Relaxed surfaces of Rb4MgW2O6F6 (R-3m)

Miller indices refer to the conventional cell with roughly a = 5.8 Å, c = 27.9 Å. A slab's termination, or an adsorbate's site, needn't be the most stable one. Unless it was free, the lattice is the bulk crystal's, which may come from another functional.

A (0001) slab (12 F, 2 Mg, 12 O, 8 Rb and 4 W atoms), relaxed in r2SCAN:
38
Lattice="5.8495 0 0 -2.9248 5.0659 0 0 0 33.5289" pbc="T T F"
Rb 0 0 8.121
F -1.276 2.641 8.51
F 1.276 2.641 8.51
F 0 4.85 8.51
W 0 3.377 9.882
Rb 2.925 1.689 10.495
O 0 1.781 10.72
O -1.383 4.175 10.72
O 1.383 4.175 10.72
Mg 0 0 11.938
O 1.546 0.893 13.133
O 4.303 0.893 13.133
O 2.925 3.28 13.133
Rb 0 3.377 13.326
W 2.925 1.689 13.973
F 2.925 0.195 15.34
F 1.631 2.435 15.34
F 4.218 2.435 15.34
Rb 0 0 15.906
Rb 0 3.377 17.623
F 1.631 0.942 18.189
F 4.218 0.942 18.189
F 2.925 3.182 18.189
W 2.925 1.689 19.556
Rb 0 0 20.203
O 2.925 0.097 20.396
O 1.546 2.484 20.396
O 4.303 2.484 20.396
Mg 0 3.377 21.591
O 0 1.597 22.809
O -1.542 4.268 22.809
O 1.542 4.268 22.809
Rb 2.925 1.689 23.034
W 0 0 23.647
F 1.276 0.737 25.019
F 4.574 0.737 25.019
F 2.925 3.593 25.019
Rb 0 3.377 25.407
